Relaxed point defects in RbTbMo2O8 (C2/c)

Each is one defect in a periodic cell, named by the atoms that it adds and removes. Nearby atoms may have rearranged, and its site needn't be the most stable one. Unless it was free, the lattice is the bulk crystal's, which may come from another functional.

One O vacancy (Mo16O63Rb8Tb8, charge +2), loosely relaxed in r2SCAN:
95
Lattice="-10.646 0 0.0205 -0.5362 0 -11.6889 5.0549 -10.3612 -5.8547" pbc="T T T"
Mo 0.063 -10.354 -16.164
Rb 3.276 -8.343 -16.078
Mo -4.208 -10.355 -16.01
O 0.168 -8.703 -15.372
O -2.926 -9.231 -14.778
O 1.638 -6.324 -14.436
O -5.683 -9.549 -14.204
O -0.315 -4.418 -14.148
O -1.543 -6.819 -13.829
O 2.354 -9.593 -13.465
O -2.963 -4.408 -13.453
Mo -2.479 -10.333 -13.227
Rb -4.653 -7.138 -13.18
Mo 3.915 -10.348 -13.089
Tb 0.716 -8.021 -13.136
Mo -7.894 -5.17 -13.122
Tb -4.623 -2.813 -13.143
Mo -1.425 -5.18 -13.046
O -6.256 -4.551 -12.936
O -0.913 -9.603 -12.838
O 2.905 -6.816 -12.397
O -2.353 -1.661 -12.431
O -3.529 -9.534 -12.098
O -8.889 -4.336 -11.941
O -5.448 -1.113 -11.852
O -0.114 -6.299 -11.816
O -6.285 -9.241 -11.516
O -0.977 -4.083 -11.469
O -2.918 -5.97 -11.254
O -8.205 -0.779 -11.288
O 1.252 -8.76 -10.932
O -4.122 -3.563 -10.922
O -5.543 -5.968 -10.529
O -0.169 -0.772 -10.541
Mo -4.983 -10.345 -10.296
Mo 0.352 -5.174 -10.306
Rb -1.8 -8.373 -10.231
Tb -7.134 -7.616 -10.196
Rb -7.1 -3.127 -10.187
Tb -1.812 -2.336 -10.228
Mo -4.007 -5.198 -10.139
O 1.848 -5.99 -9.894
O -3.444 -0.765 -9.91
O -4.895 -8.696 -9.51
O 0.47 -3.574 -9.491
O -6.056 -0.762 -9.173
O -0.775 -5.96 -9.076
O 2.657 -9.276 -8.925
O -2.675 -4.04 -8.892
O -3.491 -6.298 -8.577
O -8.803 -1.097 -8.604
O -0.088 -9.599 -8.375
O -5.423 -4.425 -8.359
O -6.589 -6.842 -7.958
O -1.236 -1.63 -8.021
O -2.691 -9.562 -7.613
Mo -1.951 -5.27 -7.624
O -8.051 -4.421 -7.609
Tb -4.366 -8.011 -7.306
Rb 1.04 -7.244 -7.295
Tb 1.056 -2.724 -7.291
Rb -4.332 -1.957 -7.345
Mo -6.511 -5.179 -7.227
O -5.973 -9.604 -6.982
O -0.592 -4.358 -7.013
O -2.032 -6.722 -6.568
O -7.449 -1.63 -6.586
O 2.075 -9.587 -6.231
O -3.145 -4.293 -6.226
O 0.157 -1.099 -6.003
O -5.184 -6.268 -5.943
O -0.693 -9.232 -5.693
O -5.995 -4.023 -5.717
O 2.747 -5.965 -5.448
O -2.607 -0.816 -5.436
O -3.794 -8.715 -5.107
Mo -4.279 -4.888 -4.978
O 1.578 -3.54 -5.048
O 0.125 -5.945 -4.661
O -5.219 -0.835 -4.682
Rb -1.376 -3.119 -4.356
Tb -6.891 -2.374 -4.367
Tb -1.502 -7.59 -4.35
Mo 1.686 -5.198 -4.301
Mo -3.675 -0.046 -4.302
O -3.318 -6.047 -4.067
O -8.481 -0.745 -4.063
O -4.541 -3.636 -3.716
O -0.442 -0.766 -3.32
O -7.649 -4.128 -3.051
O -3.218 -1.155 -2.743
O -6.322 -1.663 -2.155
Mo -1.936 -0.015 -1.524
Rb -9.399 -1.972 -1.44
Mo -6.205 -0.003 -1.381

One O vacancy (Mo16O63Rb8Tb8, charge +1, atomic moments summing to 0.9 μB), loosely relaxed in r2SCAN:
95
Lattice="-10.646 0 0.0205 -0.5362 0 -11.6889 5.0549 -10.3612 -5.8547" pbc="T T T"
Mo 0.061 -10.357 -16.16
Rb 3.277 -8.345 -16.084
O 0.168 -8.707 -15.374
O -2.924 -9.236 -14.777
O 1.641 -6.327 -14.436
O -5.682 -9.539 -14.204
O -0.297 -4.423 -14.17
O -1.524 -6.823 -13.836
O 2.352 -9.575 -13.461
O -2.946 -4.394 -13.484
Mo -2.479 -10.338 -13.223
Rb -4.652 -7.142 -13.162
Mo 3.911 -10.336 -13.09
Tb 0.701 -8.009 -13.136
Mo -7.883 -5.173 -13.125
Mo -1.414 -5.173 -13.053
Tb -4.606 -2.818 -13.139
O -6.244 -4.554 -12.94
O -0.913 -9.603 -12.837
O 2.918 -6.818 -12.401
O -2.351 -1.65 -12.437
O -3.527 -9.536 -12.092
O -8.869 -4.333 -11.945
O -5.447 -1.115 -11.85
O -0.108 -6.294 -11.82
O -6.285 -9.234 -11.51
O -0.972 -4.073 -11.508
O -2.901 -5.971 -11.303
O -8.209 -0.793 -11.284
O 1.238 -8.76 -10.935
O -4.102 -3.553 -10.941
O -5.524 -5.958 -10.529
O -0.175 -0.777 -10.537
Mo -4.984 -10.346 -10.297
Mo 0.357 -5.172 -10.292
Rb -1.803 -8.35 -10.224
Tb -7.116 -7.587 -10.188
Rb -7.087 -3.136 -10.186
Tb -1.832 -2.376 -10.225
Mo -3.961 -5.203 -10.146
Mo -9.269 -0.006 -10.15
O 1.861 -6.009 -9.886
O -3.443 -0.762 -9.914
O -4.887 -8.705 -9.507
O 0.47 -3.548 -9.524
O -6.052 -0.771 -9.164
O -0.749 -5.936 -9.063
O 2.658 -9.268 -8.932
O -2.663 -4.059 -8.942
O -3.523 -6.322 -8.627
O -8.808 -1.099 -8.595
O -0.095 -9.597 -8.373
O -5.431 -4.411 -8.347
O -6.584 -6.837 -7.953
O -1.254 -1.605 -8.03
O -2.701 -9.585 -7.613
Mo -1.944 -5.296 -7.576
O -8.053 -4.418 -7.604
Tb -4.336 -7.98 -7.306
Rb 1.03 -7.23 -7.294
Tb 1.023 -2.749 -7.294
Rb -4.307 -1.981 -7.349
Mo -6.508 -5.172 -7.218
O -5.972 -9.592 -6.987
O -0.606 -4.271 -6.991
O -2.095 -6.813 -6.584
O -7.439 -1.628 -6.581
O 2.073 -9.577 -6.235
O -3.155 -4.312 -6.179
O 0.153 -1.092 -6.01
O -5.192 -6.269 -5.931
O -0.7 -9.243 -5.687
O -6.002 -4.018 -5.71
O 2.737 -5.967 -5.44
O -2.607 -0.81 -5.439
O -3.803 -8.727 -5.098
O 1.576 -3.54 -5.041
Mo -4.286 -4.896 -4.948
O 0.117 -5.952 -4.668
O -5.219 -0.834 -4.681
Tb -1.53 -7.583 -4.368
Rb -1.373 -3.119 -4.365
Tb -6.884 -2.382 -4.363
Mo 1.673 -5.199 -4.296
Mo -3.676 -0.041 -4.304
O -8.484 -0.754 -4.066
O -3.343 -6.069 -4.023
O -4.559 -3.623 -3.701
O -0.445 -0.767 -3.32
O -7.641 -4.133 -3.052
O -3.22 -1.145 -2.743
O -6.324 -1.667 -2.151
Mo -1.933 -0.003 -1.527
Rb -9.408 -1.977 -1.436
Mo -6.209 -0.007 -1.377

One Tb vacancy (Mo16O64Rb8Tb7, charge -3), loosely relaxed in r2SCAN:
95
Lattice="-10.646 0 0.0205 -0.5362 0 -11.6889 5.0549 -10.3612 -5.8547" pbc="T T T"
Rb 3.254 -8.308 -16.082
O 0.209 -8.752 -15.315
O -6.343 -5.919 -15.003
O -2.942 -9.251 -14.828
O 1.555 -6.364 -14.429
O -5.719 -9.557 -14.239
O -1.586 -6.829 -13.83
O 2.329 -9.617 -13.482
O -2.993 -4.415 -13.415
Mo -2.487 -10.347 -13.25
Rb -4.64 -7.163 -13.161
Mo -7.83 -5.157 -13.239
Tb -4.645 -2.785 -13.171
Mo 3.894 -10.357 -13.102
Tb 0.75 -7.993 -13.121
Mo -1.443 -5.19 -13.055
O -0.922 -9.582 -12.846
O -6.257 -4.395 -12.847
O -7.679 -6.81 -12.43
O -2.347 -1.65 -12.429
O -3.56 -9.53 -12.139
O -8.874 -4.39 -12.049
O -0.134 -6.307 -11.848
O -5.369 -1.094 -11.796
O -6.312 -9.215 -11.574
O -0.971 -4.082 -11.504
O -2.89 -5.998 -11.28
O -8.19 -0.818 -11.3
O 1.366 -8.663 -10.925
O -4.062 -3.554 -10.937
O -0.186 -0.795 -10.586
O -5.5 -5.941 -10.538
Mo -5.016 -10.348 -10.306
Mo 0.344 -5.193 -10.31
Rb -1.801 -8.443 -10.227
Tb -7.123 -7.569 -10.217
Rb -7.124 -3.194 -10.215
Tb -1.799 -2.383 -10.227
Mo -9.276 -0.026 -10.189
Mo -4.97 -0.026 -10.245
Mo 1.415 -10.347 -10.149
Mo -3.945 -5.191 -10.144
O 1.9 -5.942 -9.916
O -3.415 -0.797 -9.869
O -4.965 -8.665 -9.529
O 0.46 -3.556 -9.516
O -0.71 -5.999 -9.174
O -6.057 -0.818 -9.133
O -2.629 -4.082 -8.951
O 2.711 -9.215 -8.881
O -3.468 -6.305 -8.606
O -8.881 -1.093 -8.637
O -5.374 -4.388 -8.384
O -0.041 -9.528 -8.314
O -6.565 -6.808 -8.006
O -1.249 -1.649 -8.027
O -2.68 -9.582 -7.609
O -7.991 -4.396 -7.585
Mo 3.151 -10.358 -7.372
Mo -2.159 -5.19 -7.398
Tb -4.35 -7.992 -7.333
Rb 1.041 -7.163 -7.293
Tb 1.044 -2.784 -7.284
Mo -1.114 -10.346 -7.205
Mo -6.417 -5.156 -7.194
Rb -4.517 -2.015 -7.085
O -5.933 -9.612 -6.972
O -0.608 -4.416 -7.039
O -7.481 -1.621 -6.737
O -2.014 -6.83 -6.625
O -3.204 -4.407 -6.253
O 2.116 -9.56 -6.215
O -5.157 -6.365 -6.025
O 0.136 -1.098 -6.028
O -5.883 -4.124 -5.707
O -0.659 -9.252 -5.625
O 2.745 -5.918 -5.451
O -2.601 -0.805 -5.457
O -3.813 -8.752 -5.139
O 1.263 -3.623 -5.11
O -5.184 -0.593 -4.679
O 0.141 -6.074 -4.642
Mo -4.72 -5.164 -4.453
Tb -1.531 -7.566 -4.382
Rb -1.534 -3.178 -4.382
Mo 1.658 -5.163 -4.312
O -3.203 -6.074 -4.124
O -8.528 -0.597 -4.066
O -4.329 -3.625 -3.653
O -0.464 -0.805 -3.307
O -7.827 -4.123 -3.037
O -3.203 -1.097 -2.736
O 0.138 -4.407 -2.512
O -6.229 -1.62 -2.011
Rb -9.195 -2.016 -1.658

One Tb vacancy (Mo16O64Rb8Tb7, charge -2, atomic moments summing to 0.9 μB), loosely relaxed in r2SCAN:
95
Lattice="-10.646 0 0.0205 -0.5362 0 -11.6889 5.0549 -10.3612 -5.8547" pbc="T T T"
Mo 0.103 -10.353 -16.11
Rb 3.271 -8.314 -16.1
O 0.268 -8.709 -15.324
O -6.359 -5.925 -14.946
O -2.952 -9.243 -14.813
O 1.57 -6.232 -14.434
O -5.712 -9.558 -14.236
O -1.553 -6.82 -13.853
O 2.339 -9.573 -13.475
O -2.973 -4.416 -13.426
Mo -2.477 -10.357 -13.242
Rb -4.579 -7.201 -13.16
Mo -7.71 -5.217 -13.157
Tb -4.582 -2.747 -13.155
Mo 3.894 -10.345 -13.095
Tb 0.693 -8.03 -13.109
Mo -1.416 -5.178 -13.08
O -0.916 -9.562 -12.833
O -6.196 -4.382 -12.817
O -7.612 -6.837 -12.411
O -2.351 -1.651 -12.434
O -3.554 -9.564 -12.118
O -8.784 -4.411 -12.046
O -0.104 -6.294 -11.875
O -5.361 -1.09 -11.792
O -6.3 -9.216 -11.562
O -0.933 -4.071 -11.536
O -2.867 -5.99 -11.287
O -8.187 -0.802 -11.287
O 1.325 -8.666 -10.936
O -4.044 -3.551 -10.938
O -0.182 -0.792 -10.583
O -5.489 -5.944 -10.545
Mo 0.348 -5.201 -10.313
Mo 1.395 -10.35 -10.158
Rb -1.818 -8.448 -10.21
Tb -7.089 -7.591 -10.167
Mo -3.931 -5.193 -10.154
Rb -7.099 -3.151 -10.191
Tb -1.804 -2.379 -10.228
Mo -9.278 -0.014 -10.175
O 1.903 -5.957 -9.932
O -3.411 -0.785 -9.873
O -4.938 -8.686 -9.515
O 0.465 -3.559 -9.53
O -0.711 -6.004 -9.19
O -6.041 -0.762 -9.133
O -2.628 -4.082 -8.951
O 2.695 -9.212 -8.881
O -3.47 -6.301 -8.612
O -8.871 -1.091 -8.633
O -5.373 -4.39 -8.369
O -0.058 -9.567 -8.319
O -6.57 -6.811 -8
O -1.26 -1.633 -8.033
O -2.686 -9.593 -7.6
O -7.995 -4.388 -7.589
Mo 3.15 -10.353 -7.38
Mo -2.179 -5.188 -7.394
Tb -4.346 -7.987 -7.328
Rb 1.013 -7.202 -7.329
Tb 1.016 -2.773 -7.328
Mo -6.425 -5.155 -7.194
Rb -4.492 -2.013 -7.113
O -5.932 -9.613 -6.976
O -0.625 -4.416 -7.041
O -7.454 -1.625 -6.742
O -2.044 -6.834 -6.628
O -3.229 -4.41 -6.253
O 2.118 -9.558 -6.219
O -5.184 -6.363 -6.003
O 0.128 -1.104 -6.034
O -5.925 -4.134 -5.679
O -0.657 -9.242 -5.626
O 2.668 -5.931 -5.48
O -2.61 -0.786 -5.469
O -3.806 -8.737 -5.129
O 1.26 -3.588 -5.14
O 0.068 -6.06 -4.703
O -5.189 -0.632 -4.675
Tb -1.598 -7.585 -4.396
Mo -4.753 -5.16 -4.43
Mo 1.554 -5.15 -4.4
Rb -1.572 -3.152 -4.399
Mo -10.06 -0.011 -4.443
O -3.227 -6.055 -4.116
O -8.533 -0.659 -4.061
O -4.363 -3.624 -3.631
O -0.472 -0.808 -3.303
O -7.854 -4.228 -3.047
O -3.193 -1.098 -2.746
O 0.143 -4.395 -2.566
O -6.261 -1.66 -1.969
Rb -9.249 -2.018 -1.591
Mo -6.184 -0.001 -1.338

One Mo vacancy (Mo15O64Rb8Tb8, charge -6), loosely relaxed in r2SCAN:
95
Lattice="-10.646 0 0.0205 -0.5362 0 -11.6889 5.0549 -10.3612 -5.8547" pbc="T T T"
Rb 3.36 -8.23 -16.107
Mo -4.217 -10.355 -16.001
O 0.353 -8.782 -15.344
O -2.953 -9.247 -14.795
O -6.621 -6.098 -14.506
O 1.381 -6.272 -14.383
O -5.679 -9.573 -14.232
O -1.462 -6.846 -13.807
O 2.364 -9.569 -13.436
O -3.014 -4.431 -13.387
Rb -4.471 -7.12 -13.322
Mo -7.619 -5.346 -13.329
Mo -2.47 -10.334 -13.239
Tb -4.721 -2.846 -13.207
Tb 0.704 -7.923 -13.099
Mo -1.439 -5.173 -13.047
O -0.904 -9.576 -12.854
O -6.392 -4.28 -12.592
O -2.293 -1.622 -12.434
O 2.803 -6.871 -12.309
O -3.521 -9.534 -12.092
O 1.654 -4.502 -11.912
O -5.422 -1.089 -11.856
O -0.199 -6.32 -11.813
O -0.982 -4.019 -11.567
O -6.298 -9.311 -11.514
O -2.864 -5.983 -11.336
O -8.187 -0.768 -11.277
O 1.247 -8.737 -10.893
O -4.101 -3.573 -10.943
O -5.453 -6.036 -10.627
O -0.162 -0.818 -10.533
Mo 0.565 -5.092 -10.441
Mo -4.969 -0.01 -10.288
Rb -1.782 -8.302 -10.2
Tb -7.09 -7.562 -10.184
Mo -3.936 -5.209 -10.182
Rb -7.123 -3.185 -10.175
Tb -1.786 -2.423 -10.248
O -3.437 -0.859 -9.934
O 1.933 -6.041 -9.824
O -4.86 -8.814 -9.552
O 0.543 -3.487 -9.531
O -0.642 -5.867 -9.254
O -2.579 -4.103 -9.079
O -6.048 -0.781 -9.141
O 2.691 -9.262 -8.926
O -3.419 -6.37 -8.7
O -8.804 -1.117 -8.586
O -5.288 -4.433 -8.473
O -0.072 -9.526 -8.338
O -6.517 -6.867 -8.158
O -1.36 -1.619 -8.026
O -2.708 -9.466 -7.573
Mo -1.972 -5.252 -7.56
O -7.984 -4.545 -7.605
Mo 3.131 -10.358 -7.373
Tb -4.458 -7.876 -7.377
Rb 1.104 -7.096 -7.313
Tb -9.463 -2.911 -7.271
Rb -4.315 -2.051 -7.314
Mo -1.172 -10.262 -7.179
Mo -6.266 -5.132 -7.151
Mo -1.141 -0.002 -7.245
O -5.936 -9.619 -7.028
O -0.482 -4.392 -7.04
O -1.882 -6.858 -6.735
O -3.107 -4.445 -6.569
O -7.409 -1.596 -6.617
O 2.12 -9.539 -6.204
O -5.284 -6.3 -6.126
O 0.18 -1.143 -6.08
O -6.067 -3.804 -5.95
O -0.647 -9.247 -5.628
O -2.66 -0.834 -5.414
O 2.736 -5.918 -5.297
O -3.903 -8.774 -5.129
O 1.542 -3.505 -5.057
O 0.095 -5.905 -4.731
O -5.28 -0.673 -4.664
Mo -10.035 -0.103 -4.462
Tb -1.631 -7.383 -4.375
Rb -1.999 -3.456 -4.344
Mo -3.694 -0.014 -4.268
Mo 1.604 -5.134 -4.237
Tb -6.652 -2.536 -4.235
O -8.475 -0.811 -4.074
O -2.989 -6.052 -3.985
O -4.829 -3.179 -3.448
O -0.456 -0.902 -3.354
O -7.815 -4.033 -2.935
O -3.208 -1.076 -2.704
O 0.07 -4.337 -2.557
O -6.483 -1.529 -2.032
Rb -9.348 -2.087 -1.43

One Mo vacancy (Mo15O64Rb8Tb8, charge -5, atomic moments summing to 0.8 μB), loosely relaxed in r2SCAN:
95
Lattice="-10.646 0 0.0205 -0.5362 0 -11.6889 5.0549 -10.3612 -5.8547" pbc="T T T"
Rb 3.366 -8.231 -16.108
Mo -4.216 -10.352 -15.998
O 0.243 -8.751 -15.35
O -2.917 -9.248 -14.793
O -6.589 -6.109 -14.501
O 1.386 -6.289 -14.391
O -5.666 -9.579 -14.23
O -1.574 -6.813 -13.873
O 2.37 -9.561 -13.45
O -3.041 -4.416 -13.421
Mo -7.61 -5.359 -13.34
Mo -2.454 -10.35 -13.233
Rb -4.512 -7.18 -13.231
Tb -4.733 -2.839 -13.217
Tb 0.72 -7.934 -13.097
Mo -1.468 -5.161 -13.052
O -0.896 -9.578 -12.854
O -6.406 -4.279 -12.591
O -2.311 -1.614 -12.424
O 2.809 -6.874 -12.311
O -3.509 -9.558 -12.091
O -0.233 -6.329 -11.853
O 1.639 -4.522 -11.932
O -5.433 -1.073 -11.849
O -1.007 -4.02 -11.578
O -6.288 -9.305 -11.521
O -2.88 -5.963 -11.34
O -8.194 -0.765 -11.279
O 1.247 -8.729 -10.896
O -4.096 -3.553 -10.929
O -5.456 -6.019 -10.605
Mo 0.551 -5.101 -10.459
O -0.165 -0.792 -10.541
Mo -4.971 -0.016 -10.292
Rb -1.783 -8.297 -10.213
Tb -7.09 -7.564 -10.181
Mo -3.937 -5.192 -10.169
Rb -7.137 -3.2 -10.175
Tb -1.789 -2.412 -10.243
O -3.427 -0.811 -9.919
O 1.918 -6.046 -9.839
O -4.858 -8.808 -9.553
O 0.539 -3.499 -9.547
O -0.654 -5.873 -9.267
O -2.573 -4.097 -9.062
O -6.037 -0.8 -9.148
O 2.686 -9.255 -8.924
O -3.404 -6.361 -8.688
O -8.798 -1.111 -8.596
O -5.28 -4.429 -8.46
O -0.087 -9.527 -8.339
O -6.517 -6.867 -8.143
O -1.352 -1.62 -8.03
O -2.717 -9.465 -7.58
O -7.969 -4.548 -7.615
Mo -1.976 -5.249 -7.544
Mo 3.123 -10.348 -7.365
Tb -4.468 -7.876 -7.375
Rb 1.116 -7.086 -7.34
Tb -9.46 -2.917 -7.282
Rb -4.309 -2.052 -7.304
Mo -1.189 -10.269 -7.195
Mo -1.138 -0.001 -7.247
Mo -6.255 -5.146 -7.149
O -0.462 -4.423 -7.052
O -5.946 -9.614 -7.014
O -1.902 -6.845 -6.664
O -7.395 -1.616 -6.626
O -3.075 -4.409 -6.542
O 2.102 -9.529 -6.203
O -5.226 -6.295 -6.111
O 0.179 -1.147 -6.078
O -6.067 -3.826 -5.943
O -0.672 -9.235 -5.636
O -2.65 -0.816 -5.423
O 2.737 -5.931 -5.305
O -3.843 -8.735 -5.093
O 1.522 -3.529 -5.065
O 0.087 -5.94 -4.721
O -5.272 -0.676 -4.666
Mo -10.031 -0.103 -4.46
Tb -1.507 -7.51 -4.388
Rb -1.916 -3.354 -4.357
Mo -3.691 -0.01 -4.273
Mo 1.611 -5.15 -4.245
Tb -6.64 -2.542 -4.236
O -8.474 -0.818 -4.073
O -3.001 -6.016 -3.926
O -4.82 -3.189 -3.455
O -0.455 -0.892 -3.349
O -7.814 -4.053 -2.952
O -3.213 -1.071 -2.707
O 0.059 -4.349 -2.556
O -6.484 -1.538 -2.032
Rb -9.348 -2.096 -1.431

One interstitial O atom (Mo16O65Rb8Tb8, charge -2), loosely relaxed in r2SCAN:
97
Lattice="-10.646 0 0.0205 -0.5362 0 -11.6889 5.0549 -10.3612 -5.8547" pbc="T T T"
Rb 3.168 -8.242 -16.008
O 0.221 -8.768 -15.348
O -6.299 -5.967 -15.021
O -2.96 -9.33 -14.837
O 1.548 -6.336 -14.452
O -5.769 -9.412 -13.918
O -1.615 -6.836 -13.871
O 2.26 -9.678 -13.393
O -2.961 -4.391 -13.437
Mo -2.536 -10.353 -13.277
Tb 0.685 -8.05 -13.17
Mo -7.791 -5.235 -13.229
Tb -4.64 -2.813 -13.158
Rb -4.578 -7.123 -13.148
Mo -1.433 -5.219 -13.056
Mo 3.855 -10.36 -12.974
O -0.957 -9.621 -12.883
O -6.252 -4.43 -12.856
O -7.63 -6.881 -12.457
O -2.154 -1.621 -12.425
O -3.567 -9.549 -12.123
O -8.861 -4.487 -12.094
O -0.172 -6.391 -11.866
O -5.364 -1.122 -11.884
O -0.921 -4.137 -11.494
O -7.958 -0.623 -11.48
O -6.341 -9.285 -11.372
O -2.875 -5.964 -11.298
O -4.226 -3.597 -10.983
O 1.234 -8.774 -10.925
O -9.867 -1.894 -10.837
O -5.479 -6.018 -10.511
Mo -4.979 -10.359 -10.263
Rb -1.801 -8.429 -10.263
Mo 0.266 -5.287 -10.273
Rb -7.231 -3.129 -10.275
Tb -1.367 -2.187 -10.259
Mo -9.332 -0.201 -10.299
O -0.485 -0.059 -10.303
Mo -4.918 -0.045 -10.329
Tb -7.13 -7.565 -10.186
Mo -3.947 -5.165 -10.171
O 1.838 -6.047 -9.943
O -3.388 -0.826 -9.931
O -4.821 -8.722 -9.494
O 0.398 -3.755 -9.34
O -0.786 -6.11 -9.151
O -6.014 -0.828 -9.22
O -2.626 -4.048 -8.991
O 2.683 -9.261 -8.929
O -3.52 -6.259 -8.585
O -8.876 -1.134 -8.596
O -0.027 -9.64 -8.384
O -5.449 -4.357 -8.394
O -6.642 -6.787 -8.014
O -1.157 -1.631 -7.987
O -2.621 -9.521 -7.755
O -8.044 -4.387 -7.589
Mo -2.222 -5.143 -7.419
Rb -4.305 -1.983 -7.354
Tb -4.25 -7.983 -7.271
Rb 0.988 -7.234 -7.299
Tb 0.971 -2.782 -7.268
Mo -6.487 -5.151 -7.247
O -5.922 -9.517 -7.043
O -0.664 -4.412 -6.992
O -2.095 -6.791 -6.62
O -7.471 -1.645 -6.613
O -3.279 -4.356 -6.267
O 2.151 -9.59 -6.224
O -5.197 -6.279 -6.027
O 0.132 -1.122 -5.945
O -0.527 -9.188 -5.758
O -6.023 -4.053 -5.686
O 2.672 -5.951 -5.463
O -2.623 -0.83 -5.382
O -3.652 -8.789 -5.237
O 1.464 -3.553 -5.053
O 0.07 -6.009 -4.687
O -5.228 -0.818 -4.675
Tb -1.606 -7.679 -4.461
Mo -4.715 -5.191 -4.487
Rb -1.546 -3.201 -4.358
Tb -6.851 -2.391 -4.392
Mo 1.603 -5.213 -4.305
Mo -3.689 -0.029 -4.243
O -3.168 -5.968 -4.117
O -8.459 -0.769 -4.098
O -4.588 -3.549 -3.696
O -0.417 -0.799 -3.274
O -7.693 -4.112 -3.098
O -3.157 -1.153 -2.712
O 0.173 -4.459 -2.522
O -6.278 -1.665 -2.195
Rb -9.232 -2.119 -1.704
Mo -1.848 -0.001 -1.518
Mo -6.216 -0.013 -1.361

One interstitial O atom (Mo16O65Rb8Tb8, charge -1, atomic moments summing to 0.9 μB), loosely relaxed in r2SCAN:
97
Lattice="-10.646 0 0.0205 -0.5362 0 -11.6889 5.0549 -10.3612 -5.8547" pbc="T T T"
Rb 3.18 -8.26 -16.032
O 0.212 -8.759 -15.362
O -6.299 -5.972 -15.016
O -2.938 -9.31 -14.834
O 1.562 -6.32 -14.457
O -5.712 -9.464 -14.036
O -1.587 -6.837 -13.874
O 2.311 -9.654 -13.43
O -2.96 -4.407 -13.436
Tb 0.719 -8.028 -13.167
Mo -7.788 -5.213 -13.222
Rb -4.588 -7.148 -13.143
Mo -1.422 -5.214 -13.057
Tb -4.616 -2.815 -13.149
Mo 3.897 -10.357 -13.031
O -0.929 -9.611 -12.88
O -6.242 -4.425 -12.847
O -7.649 -6.864 -12.454
O -2.248 -1.641 -12.439
O -3.537 -9.564 -12.127
O -8.853 -4.45 -12.086
O -0.152 -6.383 -11.869
O -5.408 -1.12 -11.872
O -0.946 -4.151 -11.479
O -6.306 -9.272 -11.438
O -8.052 -0.683 -11.364
O -2.885 -5.987 -11.289
O -4.154 -3.582 -10.961
O 1.266 -8.769 -10.948
O -10.129 -1.778 -10.795
O -5.492 -5.995 -10.52
O -0.509 -0.132 -10.405
Rb -1.81 -8.418 -10.259
Mo 0.283 -5.294 -10.271
Mo -4.951 -0.036 -10.313
Tb -7.128 -7.576 -10.202
Mo -3.948 -5.184 -10.163
Rb -7.2 -3.165 -10.243
Tb -1.589 -2.294 -10.235
Mo -9.276 -0.095 -10.232
O 1.854 -6.054 -9.942
O -3.422 -0.828 -9.923
O -4.822 -8.73 -9.506
O 0.442 -3.751 -9.368
O -6.033 -0.819 -9.193
O -0.771 -6.104 -9.143
O -2.624 -4.066 -8.97
O 2.678 -9.268 -8.942
O -3.512 -6.278 -8.586
O -8.842 -1.127 -8.608
O -0.046 -9.596 -8.396
O -5.428 -4.372 -8.386
O -6.613 -6.803 -8.013
O -1.173 -1.64 -8.009
O -2.648 -9.561 -7.672
O -8.026 -4.396 -7.595
Mo -2.21 -5.165 -7.402
Mo -7.547 -0.004 -7.409
Tb -4.283 -7.983 -7.287
Rb 1 -7.216 -7.293
Tb 0.974 -2.797 -7.291
Rb -4.308 -1.997 -7.336
Mo -1.121 -10.352 -7.238
Mo -6.472 -5.163 -7.241
O -5.945 -9.54 -7.053
O -0.654 -4.422 -6.992
O -2.094 -6.812 -6.607
O -7.431 -1.648 -6.613
O -3.266 -4.373 -6.259
O 2.116 -9.592 -6.234
O -5.185 -6.291 -6.016
O 0.15 -1.119 -5.982
O -0.597 -9.216 -5.73
O -6.01 -4.06 -5.685
O 2.692 -5.95 -5.463
O -2.602 -0.834 -5.419
O -3.692 -8.748 -5.155
O 1.491 -3.546 -5.069
O 0.088 -5.989 -4.69
O -5.215 -0.805 -4.686
Mo -4.714 -5.19 -4.475
Tb -1.572 -7.617 -4.422
Rb -1.536 -3.204 -4.363
Tb -6.836 -2.391 -4.39
Mo -10.028 -0.005 -4.43
Mo 1.628 -5.199 -4.31
Mo -3.661 -0.035 -4.286
O -3.161 -5.954 -4.098
O -8.457 -0.771 -4.101
O -4.601 -3.546 -3.683
O -0.424 -0.803 -3.307
O -7.689 -4.095 -3.092
O -3.186 -1.142 -2.735
O 0.18 -4.441 -2.511
O -6.285 -1.644 -2.178
Rb -9.245 -2.081 -1.671
Mo -1.881 -0.007 -1.526
